Relaxed structures: Pnma Ni2Si(001) on P63/mmc AgCoO2(0001)

3 cells of Ni2Si(001) on 8 of AgCoO2(0001), with [100] along [1-100]; the film is strained by +2.9% and +0.6% in the plane and −1.2% along its normal. The learned potential PET-MAD placed the film on the substrate, for up to three pairs of terminations. DFT then relaxed up to 6 Å on each side of the interface, with the rest of the substrate held and the rest of the film rigid, and the same atoms of each slab alone.

The interface (32 Ag, 32 Co, 48 Ni, 64 O and 24 Si atoms), relaxed in r2SCAN+rVV10:
200
Lattice="0 4.9414 0 -11.4117 0 0 0 0 51.2" pbc="T T F"
Ag -9.978 0.669 6.676
Ag -7.125 0.669 6.676
Ag -4.272 0.669 6.676
Ag -1.419 0.669 6.676
O -8.559 1.622 8.359
O -5.706 1.622 8.359
O -2.853 1.622 8.359
O 0 1.622 8.359
O -9.985 4.153 8.401
O -7.132 4.153 8.401
O -4.279 4.153 8.401
O -1.426 4.153 8.401
Co -9.987 2.477 9.301
Co -7.134 2.477 9.301
Co -4.281 2.477 9.301
Co -1.428 2.477 9.301
Co -8.56 0.002 9.356
Co -5.707 0.002 9.356
Co -2.854 0.002 9.356
Co -0.002 0.002 9.356
O -9.987 0.843 10.279
O -7.134 0.843 10.279
O -4.281 0.843 10.279
O -1.428 0.843 10.279
O -8.559 3.282 10.263
O -5.707 3.282 10.263
O -2.854 3.282 10.263
O -0.001 3.282 10.263
Ag -9.985 0.824 12.372
Ag -7.132 0.824 12.372
Ag -4.279 0.824 12.372
Ag -1.427 0.824 12.372
Ag -8.559 3.294 12.372
Ag -5.706 3.294 12.372
Ag -2.853 3.294 12.372
Ag 0 3.294 12.372
O -9.985 0.824 14.473
O -7.132 0.824 14.473
O -4.279 0.824 14.473
O -1.427 0.824 14.473
O -8.559 3.294 14.473
O -5.706 3.294 14.473
O -2.853 3.294 14.473
O 0 3.294 14.473
Co -8.559 0 15.432
Co -5.706 0 15.432
Co -2.853 0 15.432
Co 0 0 15.432
Co -9.985 2.471 15.432
Co -7.132 2.471 15.432
Co -4.279 2.471 15.432
Co -1.427 2.471 15.432
O -8.559 1.647 16.391
O -5.706 1.647 16.391
O -2.853 1.647 16.391
O 0 1.647 16.391
O -9.985 4.118 16.391
O -7.132 4.118 16.391
O -4.279 4.118 16.391
O -1.427 4.118 16.391
Ag -8.559 1.647 18.493
Ag -5.706 1.647 18.493
Ag -2.853 1.647 18.493
Ag 0 1.647 18.493
Ag -9.985 4.118 18.493
Ag -7.132 4.118 18.493
Ag -4.279 4.118 18.493
Ag -1.427 4.118 18.493
O -8.559 1.647 20.595
O -5.706 1.647 20.595
O -2.853 1.647 20.595
O 0 1.647 20.595
O -9.985 4.118 20.595
O -7.132 4.118 20.595
O -4.279 4.118 20.595
O -1.427 4.118 20.595
Co -8.559 0 21.553
Co -5.706 0 21.553
Co -2.853 0 21.553
Co 0 0 21.553
Co -9.985 2.471 21.553
Co -7.132 2.471 21.553
Co -4.279 2.471 21.553
Co -1.427 2.471 21.553
O -9.985 0.824 22.512
O -7.132 0.824 22.512
O -4.279 0.824 22.512
O -1.427 0.824 22.512
O -8.559 3.294 22.512
O -5.706 3.294 22.512
O -2.853 3.294 22.512
O 0 3.294 22.512
Ag -9.985 0.824 24.614
Ag -7.132 0.824 24.614
Ag -4.279 0.824 24.614
Ag -1.427 0.824 24.614
Ag -8.559 3.294 24.614
Ag -5.706 3.294 24.614
Ag -2.853 3.294 24.614
Ag 0 3.294 24.614
O -10.003 0.839 26.701
O -7.121 0.839 26.701
O -4.28 0.847 26.726
O -1.433 0.847 26.726
O -8.562 3.314 26.691
O -5.685 3.313 26.719
O -2.857 3.303 26.735
O -0.027 3.313 26.718
Co -8.562 0.027 27.636
Co -10 2.488 27.64
Co -7.124 2.488 27.64
Co -5.689 0.013 27.687
Co -2.857 0.007 27.695
Co -0.025 0.013 27.686
Co -4.281 2.502 27.709
Co -1.432 2.502 27.709
O -11.393 1.664 28.624
O -8.562 1.672 28.601
O -5.732 1.664 28.624
O -2.856 1.667 28.631
O -9.984 4.135 28.589
O -7.141 4.135 28.591
O -4.273 4.14 28.626
O -1.44 4.14 28.625
Ag -8.567 3.378 30.182
Ag -10.638 1.246 30.648
Ag -6.496 1.246 30.646
Ag -2.862 1.241 30.706
Ni -2.863 3.669 31.603
Ni -10.537 3.666 31.744
Ni -6.599 3.666 31.744
Si -4.729 4.842 32.128
Si -0.996 4.841 32.128
Si -8.568 4.864 32.181
Ni -8.568 2.214 32.54
Ni -4.744 2.244 32.546
Ni -0.981 2.244 32.545
Ni -10.489 0.639 33.316
Ni -6.648 0.639 33.316
Ni -2.862 0.64 33.317
Si -2.863 2.907 33.725
Si -10.467 2.851 33.791
Si -6.67 2.851 33.792
Ni -8.569 4.158 34.396
Ni -4.766 4.159 34.389
Ni -0.96 4.159 34.39
Ni -8.569 1.695 34.996
Ni -4.767 1.69 34.998
Ni -0.96 1.69 34.998
Si -10.473 0.448 35.602
Si -6.666 0.448 35.602
Si -2.863 0.44 35.601
Ni -10.475 3.129 36.01
Ni -6.664 3.129 36.01
Ni -2.864 3.114 35.982
Ni -8.569 4.83 36.824
Ni -4.763 4.824 36.826
Ni -0.964 4.824 36.826
Si -8.569 2.545 37.176
Si -4.766 2.545 37.176
Si -0.962 2.545 37.176
Ni -10.471 1.309 37.824
Ni -6.667 1.309 37.824
Ni -2.864 1.309 37.824
Ni -10.471 3.78 38.432
Ni -6.668 3.78 38.432
Ni -2.864 3.78 38.432
Si -8.569 0.075 39.079
Si -4.766 0.075 39.079
Si -0.962 0.075 39.079
Ni -8.569 2.355 39.442
Ni -4.766 2.355 39.442
Ni -0.962 2.355 39.442
Ni -10.473 0.671 40.26
Ni -6.669 0.671 40.26
Ni -2.865 0.671 40.26
Si -10.472 2.96 40.651
Si -6.668 2.96 40.651
Si -2.864 2.96 40.651
Ni -8.571 4.188 41.276
Ni -4.767 4.188 41.276
Ni -0.963 4.188 41.276
Ni -8.572 1.723 41.832
Ni -4.768 1.723 41.832
Ni -0.964 1.723 41.832
Si -10.472 0.464 42.504
Si -6.668 0.464 42.504
Si -2.864 0.464 42.504
Ni -10.473 3.19 42.945
Ni -6.669 3.19 42.945
Ni -2.865 3.19 42.945
Ni -8.571 4.799 43.711
Ni -4.767 4.799 43.711
Ni -0.963 4.799 43.711
Si -8.57 2.451 44.077
Si -4.766 2.451 44.077
Si -0.962 2.451 44.077
Ni -10.472 1.305 44.544
Ni -6.668 1.305 44.544
Ni -2.864 1.305 44.544

The strained slab of Pnma Ni2Si(001) alone (48 Ni and 24 Si atoms), relaxed in r2SCAN+rVV10:
72
Lattice="0 4.9414 0 -11.4117 0 0 0 0 25.92" pbc="T T F"
Ni -10.472 3.718 6.547
Ni -6.667 3.72 6.546
Ni -2.863 3.719 6.546
Si -8.569 4.887 6.987
Si -4.765 4.887 6.988
Si -0.961 4.888 6.987
Ni -8.569 2.269 7.388
Ni -4.766 2.269 7.388
Ni -0.962 2.269 7.388
Ni -10.471 0.665 8.148
Ni -6.668 0.665 8.148
Ni -2.864 0.665 8.148
Si -10.472 2.879 8.578
Si -6.668 2.879 8.577
Si -2.864 2.879 8.578
Ni -8.57 4.152 9.237
Ni -4.766 4.152 9.238
Ni -0.962 4.152 9.237
Ni -8.572 1.671 9.822
Ni -4.767 1.671 9.822
Ni -0.963 1.671 9.822
Si -10.473 0.418 10.434
Si -6.669 0.418 10.434
Si -2.865 0.418 10.434
Ni -10.473 3.093 10.821
Ni -6.669 3.092 10.82
Ni -2.865 3.093 10.82
Ni -8.571 4.797 11.658
Ni -4.767 4.797 11.658
Ni -0.963 4.797 11.658
Si -8.571 2.515 12.006
Si -4.767 2.515 12.006
Si -0.963 2.515 12.006
Ni -10.473 1.279 12.654
Ni -6.669 1.279 12.654
Ni -2.865 1.279 12.654
Ni -10.473 3.75 13.262
Ni -6.669 3.75 13.262
Ni -2.865 3.75 13.262
Si -8.571 0.044 13.909
Si -4.767 0.044 13.909
Si -0.963 0.044 13.909
Ni -8.571 2.324 14.272
Ni -4.767 2.324 14.272
Ni -0.963 2.324 14.272
Ni -10.474 0.641 15.09
Ni -6.67 0.641 15.09
Ni -2.866 0.641 15.09
Si -10.473 2.93 15.481
Si -6.669 2.93 15.481
Si -2.865 2.93 15.481
Ni -8.572 4.158 16.106
Ni -4.768 4.158 16.106
Ni -0.964 4.158 16.106
Ni -8.573 1.693 16.662
Ni -4.769 1.693 16.662
Ni -0.965 1.693 16.662
Si -10.473 0.433 17.335
Si -6.669 0.433 17.335
Si -2.865 0.433 17.335
Ni -10.474 3.16 17.776
Ni -6.67 3.16 17.776
Ni -2.866 3.16 17.776
Ni -8.572 4.769 18.541
Ni -4.769 4.769 18.541
Ni -0.965 4.769 18.541
Si -8.572 2.421 18.907
Si -4.768 2.421 18.907
Si -0.964 2.421 18.907
Ni -10.474 1.275 19.374
Ni -6.67 1.275 19.374
Ni -2.866 1.275 19.374

The interface (32 Ag, 32 Co, 48 Ni, 64 O and 24 Si atoms), relaxed in r2SCAN+rVV10:
200
Lattice="0 4.9414 0 -11.4117 0 0 0 0 51.2" pbc="T T F"
Ag -9.978 0.669 6.55
Ag -7.125 0.669 6.55
Ag -4.272 0.669 6.55
Ag -1.419 0.669 6.55
O -8.559 1.622 8.233
O -5.706 1.622 8.233
O -2.853 1.622 8.233
O 0 1.622 8.233
O -9.985 4.153 8.275
O -7.132 4.153 8.275
O -4.279 4.153 8.275
O -1.426 4.153 8.275
Co -8.56 0.002 9.23
Co -5.707 0.002 9.23
Co -2.854 0.002 9.23
Co -0.002 0.002 9.23
Co -9.987 2.477 9.175
Co -7.134 2.477 9.175
Co -4.281 2.477 9.175
Co -1.428 2.477 9.175
O -8.559 3.282 10.137
O -5.707 3.282 10.137
O -2.854 3.282 10.137
O -0.001 3.282 10.137
O -9.987 0.843 10.154
O -7.134 0.843 10.154
O -4.281 0.843 10.154
O -1.428 0.843 10.154
Ag -9.985 0.824 12.246
Ag -7.132 0.824 12.246
Ag -4.279 0.824 12.246
Ag -1.427 0.824 12.246
Ag -8.559 3.294 12.246
Ag -5.706 3.294 12.246
Ag -2.853 3.294 12.246
Ag 0 3.294 12.246
O -9.985 0.824 14.348
O -7.132 0.824 14.348
O -4.279 0.824 14.348
O -1.427 0.824 14.348
O -8.559 3.294 14.348
O -5.706 3.294 14.348
O -2.853 3.294 14.348
O 0 3.294 14.348
Co -8.559 0 15.307
Co -5.706 0 15.307
Co -2.853 0 15.307
Co 0 0 15.307
Co -9.985 2.471 15.307
Co -7.132 2.471 15.307
Co -4.279 2.471 15.307
Co -1.427 2.471 15.307
O -8.559 1.647 16.265
O -5.706 1.647 16.265
O -2.853 1.647 16.265
O 0 1.647 16.265
O -9.985 4.118 16.265
O -7.132 4.118 16.265
O -4.279 4.118 16.265
O -1.427 4.118 16.265
Ag -8.559 1.647 18.367
Ag -5.706 1.647 18.367
Ag -2.853 1.647 18.367
Ag 0 1.647 18.367
Ag -9.985 4.118 18.367
Ag -7.132 4.118 18.367
Ag -4.279 4.118 18.367
Ag -1.427 4.118 18.367
O -8.559 1.647 20.469
O -5.706 1.647 20.469
O -2.853 1.647 20.469
O 0 1.647 20.469
O -9.985 4.118 20.469
O -7.132 4.118 20.469
O -4.279 4.118 20.469
O -1.427 4.118 20.469
Co -8.559 0 21.428
Co -5.706 0 21.428
Co -2.853 0 21.428
Co 0 0 21.428
Co -9.985 2.471 21.428
Co -7.132 2.471 21.428
Co -4.279 2.471 21.428
Co -1.427 2.471 21.428
O -9.985 0.824 22.387
O -7.132 0.824 22.387
O -4.279 0.824 22.387
O -1.427 0.824 22.387
O -8.559 3.294 22.387
O -5.706 3.294 22.387
O -2.853 3.294 22.387
O 0 3.294 22.387
Ag -9.985 0.824 24.488
Ag -7.132 0.824 24.488
Ag -4.279 0.824 24.488
Ag -1.427 0.824 24.488
Ag -8.559 3.294 24.488
Ag -5.706 3.294 24.488
Ag -2.853 3.294 24.488
Ag 0 3.294 24.488
O -9.987 0.803 26.594
O -7.138 0.802 26.603
O -4.29 0.804 26.593
O -1.431 0.808 26.586
O -8.56 3.3 26.588
O -5.718 3.301 26.589
O -2.863 3.303 26.575
O -0.003 3.303 26.576
Co -9.991 2.463 27.52
Co -7.14 2.47 27.538
Co -4.287 2.464 27.519
Co -1.433 2.462 27.508
Co -8.558 4.925 27.585
Co -5.72 4.925 27.585
Co -2.864 4.938 27.558
Co -0.001 4.937 27.559
O -8.571 1.661 28.485
O -5.708 1.66 28.483
O -2.857 1.67 28.48
O -0.009 1.669 28.48
O -10 4.082 28.511
O -7.14 4.089 28.516
O -4.272 4.085 28.505
O -1.434 4.087 28.505
Ag -2.891 3.106 30.206
Ag -0.07 3.113 30.196
Ag -8.675 2.609 30.432
Ag -5.681 2.508 30.461
Ni -10.929 1.396 31.986
Ni -3.526 1.39 31.988
Ni -7.237 1.206 32.061
Si -7.223 3.882 32.196
Si -11.004 4.106 32.295
Si -3.462 4.096 32.288
Ni -1.524 2.791 32.822
Ni -9.127 2.781 32.974
Ni -5.334 2.78 32.984
Ni -9.139 0.266 33.399
Ni -5.327 0.266 33.392
Ni -1.527 0.293 33.357
Si -11.046 1.527 34.156
Si -3.42 1.528 34.158
Si -7.233 1.559 34.203
Ni -11.047 3.827 34.522
Ni -3.419 3.829 34.521
Ni -7.232 3.863 34.505
Ni -9.146 2.147 35.336
Ni -5.321 2.146 35.339
Ni -1.527 2.163 35.294
Si -9.139 4.446 35.671
Si -5.327 4.447 35.67
Si -1.527 4.463 35.665
Ni -11.043 0.721 36.331
Ni -7.233 0.711 36.345
Ni -3.422 0.72 36.332
Ni -7.233 3.189 36.948
Ni -11.04 3.194 36.955
Ni -3.426 3.194 36.955
Si -9.135 1.959 37.585
Si -5.331 1.959 37.585
Si -1.527 1.959 37.585
Ni -9.135 4.621 37.948
Ni -5.331 4.621 37.948
Ni -1.527 4.621 37.948
Ni -11.037 1.39 38.774
Ni -7.233 1.39 38.774
Ni -3.429 1.39 38.774
Si -11.037 4.051 39.137
Si -7.233 4.051 39.137
Si -3.429 4.051 39.137
Ni -9.135 2.815 39.785
Ni -5.331 2.815 39.785
Ni -1.527 2.815 39.785
Ni -9.133 0.349 40.343
Ni -5.329 0.349 40.343
Ni -1.525 0.349 40.343
Si -11.034 1.532 41.072
Si -7.23 1.532 41.072
Si -3.426 1.532 41.072
Ni -11.034 3.865 41.386
Ni -7.23 3.865 41.386
Ni -3.426 3.865 41.386
Ni -9.133 2.154 42.194
Ni -5.329 2.154 42.194
Ni -1.526 2.154 42.194
Si -9.132 4.505 42.519
Si -5.328 4.505 42.519
Si -1.525 4.505 42.519
Ni -11.035 0.769 43.39
Ni -7.231 0.769 43.39
Ni -3.427 0.769 43.39
Ni -11.035 3.193 43.767
Ni -7.231 3.193 43.767
Ni -3.428 3.193 43.767
Si -9.133 1.995 44.465
Si -5.329 1.995 44.465
Si -1.525 1.995 44.465
Ni -9.132 4.56 44.667
Ni -5.328 4.56 44.667
Ni -1.524 4.56 44.667

The strained slab of Pnma Ni2Si(001) alone (48 Ni and 24 Si atoms), relaxed in r2SCAN+rVV10:
72
Lattice="0 4.9414 0 -11.4117 0 0 0 0 25.92" pbc="T T F"
Ni -11.038 1.324 6.637
Ni -7.235 1.324 6.637
Ni -3.431 1.324 6.637
Si -11.038 3.918 6.863
Si -7.235 3.918 6.863
Si -3.431 3.918 6.863
Ni -9.136 2.725 7.522
Ni -5.333 2.725 7.522
Ni -1.529 2.725 7.522
Ni -9.137 0.213 7.927
Ni -5.333 0.213 7.927
Ni -1.529 0.213 7.927
Si -11.039 1.497 8.781
Si -7.235 1.497 8.781
Si -3.431 1.497 8.781
Ni -11.039 3.822 9.135
Ni -7.235 3.822 9.135
Ni -3.431 3.822 9.135
Ni -9.137 2.132 9.921
Ni -5.333 2.132 9.921
Ni -1.529 2.132 9.921
Si -9.137 4.442 10.26
Si -5.333 4.442 10.26
Si -1.529 4.442 10.26
Ni -11.039 0.698 10.943
Ni -7.235 0.697 10.943
Ni -3.431 0.697 10.943
Ni -11.04 3.17 11.56
Ni -7.236 3.17 11.559
Ni -3.432 3.17 11.559
Si -9.138 1.936 12.185
Si -5.334 1.936 12.185
Si -1.53 1.936 12.185
Ni -9.138 4.598 12.548
Ni -5.334 4.598 12.548
Ni -1.53 4.598 12.548
Ni -11.04 1.367 13.374
Ni -7.236 1.367 13.374
Ni -3.432 1.367 13.374
Si -11.04 4.029 13.736
Si -7.236 4.029 13.736
Si -3.432 4.029 13.736
Ni -9.138 2.792 14.384
Ni -5.334 2.792 14.384
Ni -1.53 2.792 14.384
Ni -9.136 0.327 14.942
Ni -5.332 0.327 14.942
Ni -1.528 0.327 14.942
Si -11.037 1.509 15.672
Si -7.233 1.509 15.672
Si -3.429 1.509 15.672
Ni -11.037 3.842 15.985
Ni -7.233 3.842 15.985
Ni -3.429 3.842 15.985
Ni -9.136 2.131 16.794
Ni -5.332 2.131 16.794
Ni -1.528 2.131 16.794
Si -9.135 4.482 17.118
Si -5.331 4.482 17.118
Si -1.528 4.482 17.118
Ni -11.038 0.746 17.99
Ni -7.234 0.746 17.99
Ni -3.43 0.746 17.99
Ni -11.038 3.17 18.367
Ni -7.234 3.17 18.367
Ni -3.431 3.17 18.367
Si -9.136 1.972 19.065
Si -5.332 1.972 19.065
Si -1.528 1.972 19.065
Ni -9.135 4.537 19.267
Ni -5.331 4.537 19.267
Ni -1.527 4.537 19.267

The interface (32 Ag, 32 Co, 48 Ni, 64 O and 24 Si atoms), relaxed in r2SCAN+rVV10:
200
Lattice="0 4.9414 0 -11.4117 0 0 0 0 51.2" pbc="T T F"
Ag -9.978 0.669 6.529
Ag -7.125 0.669 6.529
Ag -4.272 0.669 6.529
Ag -1.419 0.669 6.529
O -8.559 1.622 8.212
O -5.706 1.622 8.212
O -2.853 1.622 8.212
O 0 1.622 8.212
O -9.985 4.153 8.254
O -7.132 4.153 8.254
O -4.279 4.153 8.254
O -1.426 4.153 8.254
Co -8.56 0.002 9.208
Co -5.707 0.002 9.208
Co -2.854 0.002 9.208
Co -0.002 0.002 9.208
Co -9.987 2.477 9.154
Co -7.134 2.477 9.154
Co -4.281 2.477 9.154
Co -1.428 2.477 9.154
O -9.987 0.843 10.132
O -7.134 0.843 10.132
O -4.281 0.843 10.132
O -1.428 0.843 10.132
O -8.559 3.282 10.115
O -5.707 3.282 10.115
O -2.854 3.282 10.115
O -0.001 3.282 10.115
Ag -9.985 0.824 12.225
Ag -7.132 0.824 12.225
Ag -4.279 0.824 12.225
Ag -1.427 0.824 12.225
Ag -8.559 3.294 12.225
Ag -5.706 3.294 12.225
Ag -2.853 3.294 12.225
Ag 0 3.294 12.225
O -9.985 0.824 14.326
O -7.132 0.824 14.326
O -4.279 0.824 14.326
O -1.427 0.824 14.326
O -8.559 3.294 14.326
O -5.706 3.294 14.326
O -2.853 3.294 14.326
O 0 3.294 14.326
Co -8.559 0 15.285
Co -5.706 0 15.285
Co -2.853 0 15.285
Co 0 0 15.285
Co -9.985 2.471 15.285
Co -7.132 2.471 15.285
Co -4.279 2.471 15.285
Co -1.427 2.471 15.285
O -8.559 1.647 16.244
O -5.706 1.647 16.244
O -2.853 1.647 16.244
O 0 1.647 16.244
O -9.985 4.118 16.244
O -7.132 4.118 16.244
O -4.279 4.118 16.244
O -1.427 4.118 16.244
Ag -8.559 1.647 18.346
Ag -5.706 1.647 18.346
Ag -2.853 1.647 18.346
Ag 0 1.647 18.346
Ag -9.985 4.118 18.346
Ag -7.132 4.118 18.346
Ag -4.279 4.118 18.346
Ag -1.427 4.118 18.346
O -8.559 1.647 20.448
O -5.706 1.647 20.448
O -2.853 1.647 20.448
O 0 1.647 20.448
O -9.985 4.118 20.448
O -7.132 4.118 20.448
O -4.279 4.118 20.448
O -1.427 4.118 20.448
Co -8.559 0 21.406
Co -5.706 0 21.406
Co -2.853 0 21.406
Co 0 0 21.406
Co -9.985 2.471 21.406
Co -7.132 2.471 21.406
Co -4.279 2.471 21.406
Co -1.427 2.471 21.406
O -9.985 0.824 22.365
O -7.132 0.824 22.365
O -4.279 0.824 22.365
O -1.427 0.824 22.365
O -8.559 3.294 22.365
O -5.706 3.294 22.365
O -2.853 3.294 22.365
O 0 3.294 22.365
Ag -9.985 0.824 24.467
Ag -7.132 0.824 24.467
Ag -4.279 0.824 24.467
Ag -1.427 0.824 24.467
Ag -8.559 3.294 24.467
Ag -5.706 3.294 24.467
Ag -2.853 3.294 24.467
Ag 0 3.294 24.467
O -2.863 3.279 26.546
O -9.978 0.795 26.579
O -7.142 0.801 26.588
O -4.291 0.782 26.567
O -1.429 0.777 26.557
O -11.401 3.283 26.553
O -8.557 3.295 26.577
O -5.723 3.288 26.565
Co -4.292 2.442 27.486
Co -1.426 2.437 27.47
Co -9.98 2.452 27.51
Co -7.139 2.458 27.527
Co -11.408 4.916 27.538
Co -2.86 4.907 27.529
Co -8.559 4.924 27.576
Co -5.718 4.92 27.558
O -2.853 1.633 28.43
O -0.012 1.645 28.451
O -8.564 1.665 28.5
O -5.702 1.654 28.476
O -9.996 4.078 28.485
O -7.134 4.084 28.496
O -4.29 4.062 28.483
O -1.428 4.058 28.472
Ag -2.776 2.955 30.125
Ag -11.399 2.952 30.208
Ag -5.58 2.888 30.323
Ag -8.545 2.705 30.477
Si -6.84 4.239 31.932
Si -10.528 4.287 31.967
Si -3.006 4.316 32.005
Ni -10.545 1.698 32.282
Ni -6.813 1.666 32.268
Ni -3.006 1.721 32.318
Ni -8.688 3.422 33.036
Ni -4.909 3.421 32.991
Ni -1.067 3.417 32.976
Si -1.072 1.113 33.346
Si -8.683 1.115 33.409
Si -4.907 1.119 33.38
Ni -10.6 4.894 34.114
Ni -6.787 4.879 34.097
Ni -2.984 4.904 34.132
Ni -10.59 2.437 34.682
Ni -6.794 2.426 34.679
Ni -2.99 2.449 34.687
Si -8.691 3.662 35.313
Si -4.894 3.663 35.289
Si -1.083 3.665 35.281
Ni -1.085 1.016 35.645
Ni -8.693 1.004 35.674
Ni -4.89 1.009 35.66
Ni -10.601 4.231 36.518
Ni -6.787 4.23 36.517
Ni -2.985 4.231 36.52
Si -10.6 1.568 36.857
Si -6.789 1.568 36.859
Si -2.985 1.566 36.856
Ni -8.693 2.805 37.507
Ni -4.889 2.805 37.507
Ni -1.085 2.805 37.507
Ni -8.693 0.334 38.115
Ni -4.889 0.334 38.115
Ni -1.085 0.334 38.115
Si -10.595 4.039 38.762
Si -6.792 4.039 38.762
Si -2.988 4.039 38.762
Ni -10.595 1.759 39.125
Ni -6.791 1.759 39.125
Ni -2.987 1.759 39.125
Ni -8.693 3.444 39.949
Ni -4.889 3.444 39.949
Ni -1.086 3.444 39.949
Si -8.693 1.147 40.276
Si -4.889 1.147 40.276
Si -1.085 1.147 40.276
Ni -10.597 4.843 40.97
Ni -6.793 4.843 40.97
Ni -2.99 4.843 40.97
Ni -10.597 2.378 41.568
Ni -6.793 2.378 41.568
Ni -2.989 2.378 41.568
Si -8.692 3.624 42.21
Si -4.889 3.624 42.21
Si -1.085 3.624 42.21
Ni -8.696 0.95 42.479
Ni -4.892 0.95 42.479
Ni -1.088 0.95 42.479
Ni -10.594 4.166 43.447
Ni -6.79 4.166 43.447
Ni -2.986 4.166 43.447
Si -10.595 1.501 43.939
Si -6.791 1.501 43.939
Si -2.987 1.501 43.939
Ni -8.694 2.748 44.266
Ni -4.889 2.748 44.266
Ni -1.086 2.748 44.266
Ni -8.691 0.251 44.693
Ni -4.888 0.251 44.693
Ni -1.084 0.251 44.693

The strained slab of Pnma Ni2Si(001) alone (48 Ni and 24 Si atoms), relaxed in r2SCAN+rVV10:
72
Lattice="0 4.9414 0 -11.4117 0 0 0 0 25.92" pbc="T T F"
Si -10.599 4.06 6.584
Si -6.795 4.06 6.584
Si -2.991 4.06 6.584
Ni -10.599 1.667 6.902
Ni -6.795 1.667 6.902
Ni -2.991 1.667 6.902
Ni -8.697 3.311 7.631
Ni -4.893 3.311 7.631
Ni -1.089 3.311 7.631
Si -8.697 1.008 7.939
Si -4.893 1.008 7.939
Si -1.089 1.008 7.939
Ni -10.599 4.824 8.707
Ni -6.795 4.824 8.707
Ni -2.991 4.824 8.707
Ni -10.599 2.375 9.289
Ni -6.795 2.375 9.289
Ni -2.991 2.375 9.289
Si -8.697 3.61 9.907
Si -4.893 3.61 9.907
Si -1.089 3.61 9.907
Ni -8.697 0.96 10.245
Ni -4.893 0.96 10.245
Ni -1.089 0.96 10.245
Ni -10.599 4.185 11.12
Ni -6.795 4.185 11.12
Ni -2.991 4.185 11.12
Si -10.599 1.516 11.457
Si -6.795 1.516 11.457
Si -2.991 1.516 11.457
Ni -8.697 2.755 12.106
Ni -4.893 2.755 12.106
Ni -1.089 2.755 12.106
Ni -8.697 0.284 12.714
Ni -4.894 0.284 12.714
Ni -1.09 0.284 12.714
Si -10.6 3.989 13.361
Si -6.796 3.989 13.361
Si -2.992 3.989 13.361
Ni -10.599 1.71 13.724
Ni -6.795 1.71 13.724
Ni -2.992 1.71 13.724
Ni -8.698 3.394 14.548
Ni -4.894 3.394 14.548
Ni -1.09 3.394 14.548
Si -8.697 1.097 14.876
Si -4.893 1.097 14.876
Si -1.089 1.097 14.876
Ni -10.601 4.793 15.57
Ni -6.798 4.793 15.57
Ni -2.994 4.793 15.57
Ni -10.601 2.328 16.167
Ni -6.797 2.328 16.167
Ni -2.993 2.328 16.167
Si -8.697 3.574 16.809
Si -4.893 3.574 16.809
Si -1.089 3.574 16.809
Ni -8.7 0.9 17.078
Ni -4.896 0.9 17.078
Ni -1.093 0.9 17.078
Ni -10.598 4.116 18.047
Ni -6.794 4.116 18.047
Ni -2.99 4.116 18.047
Si -10.599 1.451 18.538
Si -6.795 1.451 18.538
Si -2.992 1.451 18.538
Ni -8.698 2.698 18.865
Ni -4.894 2.698 18.865
Ni -1.09 2.698 18.865
Ni -8.696 0.201 19.292
Ni -4.892 0.201 19.292
Ni -1.088 0.201 19.292
